Relaxed structures from a DFT study of the reaction H2* → 2 H* on Ru(0001) precovered with 1.3 chd per nm²

They can include metastable forms and reference structures, such as a clean host or a free molecule. Learned potentials proposed many of the starting structures, and made any amorphous part.

A slab (C12H16Ru100), relaxed in rev-vdW-DF2 with the first 50 atoms held:
128
Lattice="13.5531 0 0 -6.7765 11.7373 0 0 0 22.5" pbc="T T F"
Ru 0 1.565 6
Ru 2.711 1.565 6
Ru 5.421 1.565 6
Ru 8.132 1.565 6
Ru 10.842 1.565 6
Ru -1.355 3.912 6
Ru 1.355 3.912 6
Ru 4.066 3.912 6
Ru 6.777 3.912 6
Ru 9.487 3.912 6
Ru -2.711 6.26 6
Ru 0 6.26 6
Ru 2.711 6.26 6
Ru 5.421 6.26 6
Ru 8.132 6.26 6
Ru -4.066 8.607 6
Ru -1.355 8.607 6
Ru 1.355 8.607 6
Ru 4.066 8.607 6
Ru 6.776 8.607 6
Ru -5.421 10.955 6
Ru -2.711 10.955 6
Ru 0 10.955 6
Ru 2.711 10.955 6
Ru 5.421 10.955 6
Ru 1.355 0.782 8.138
Ru 4.066 0.782 8.138
Ru 6.777 0.782 8.138
Ru 9.487 0.782 8.138
Ru 12.198 0.782 8.138
Ru 0 3.13 8.138
Ru 2.711 3.13 8.138
Ru 5.421 3.13 8.138
Ru 8.132 3.13 8.138
Ru 10.843 3.13 8.138
Ru -1.355 5.477 8.138
Ru 1.355 5.477 8.138
Ru 4.066 5.477 8.138
Ru 6.777 5.477 8.138
Ru 9.487 5.477 8.138
Ru -2.711 7.825 8.138
Ru 0 7.825 8.138
Ru 2.711 7.825 8.138
Ru 5.421 7.825 8.138
Ru 8.132 7.825 8.138
Ru -4.066 10.172 8.138
Ru -1.355 10.172 8.138
Ru 1.355 10.172 8.138
Ru 4.066 10.172 8.138
Ru 6.777 10.172 8.138
Ru -0.002 1.559 10.29
Ru 2.707 1.557 10.271
Ru 5.421 1.574 10.261
Ru 8.134 1.567 10.277
Ru 10.836 1.562 10.275
Ru -1.364 3.92 10.275
Ru 1.35 3.923 10.274
Ru 4.064 3.915 10.283
Ru 6.774 3.915 10.278
Ru 9.481 3.919 10.268
Ru -2.717 6.255 10.263
Ru -0.002 6.261 10.261
Ru 2.716 6.263 10.258
Ru 5.421 6.258 10.282
Ru 8.128 6.261 10.28
Ru -4.07 8.608 10.285
Ru -1.35 8.606 10.278
Ru 1.362 8.607 10.266
Ru 4.066 8.607 10.285
Ru 6.774 8.604 10.28
Ru -5.428 10.948 10.253
Ru -2.721 10.962 10.27
Ru 0.004 10.958 10.262
Ru 2.707 10.955 10.277
Ru 5.417 10.955 10.27
Ru 6.802 0.792 12.326
Ru 9.484 0.777 12.347
Ru 12.154 0.785 12.33
Ru -0.049 3.107 12.316
Ru 2.737 3.131 12.342
Ru 5.436 3.143 12.337
Ru 8.131 3.13 12.341
Ru 10.818 3.115 12.329
Ru 4.083 5.48 12.34
Ru 6.775 5.479 12.348
Ru 9.472 5.465 12.337
Ru -2.717 7.815 12.335
Ru 2.746 7.845 12.337
Ru 5.423 7.822 12.344
Ru 8.117 7.811 12.342
Ru -1.335 10.185 12.308
Ru 1.369 10.207 12.331
Ru 4.062 10.17 12.343
Ru 6.749 10.15 12.333
Ru 1.332 0.802 12.401
Ru 4.104 0.762 12.363
Ru -1.354 5.427 12.376
Ru 1.333 5.472 12.371
Ru 0 7.857 12.392
Ru -4.073 10.201 12.38
H 2.688 2.939 14.334
H -2.419 7.694 14.35
C 0.712 5.613 14.448
C 4.057 0.181 14.463
C -0.71 5.156 14.451
C 0.888 7.049 14.483
C -3.82 10.915 14.453
C -5.157 11.468 14.504
C 1.379 1.145 14.567
C -0.219 7.958 14.57
H -0.78 4.083 14.712
H 1.892 7.439 14.71
H -5.985 10.789 14.749
H -1.752 11.453 14.722
H 0.365 1.419 14.882
H 0.048 8.975 14.876
H 1.464 5.022 14.992
H -3.671 9.953 14.966
C 2.469 2.08 15.056
C -1.566 7.47 15.074
C 3.782 1.371 15.383
H 4.62 2.084 15.362
H -2.629 5.602 15.393
C -1.594 5.977 15.396
H 2.102 2.638 15.938
H -1.862 8.065 15.959
H 3.708 0.986 16.422
H -1.202 5.844 16.426
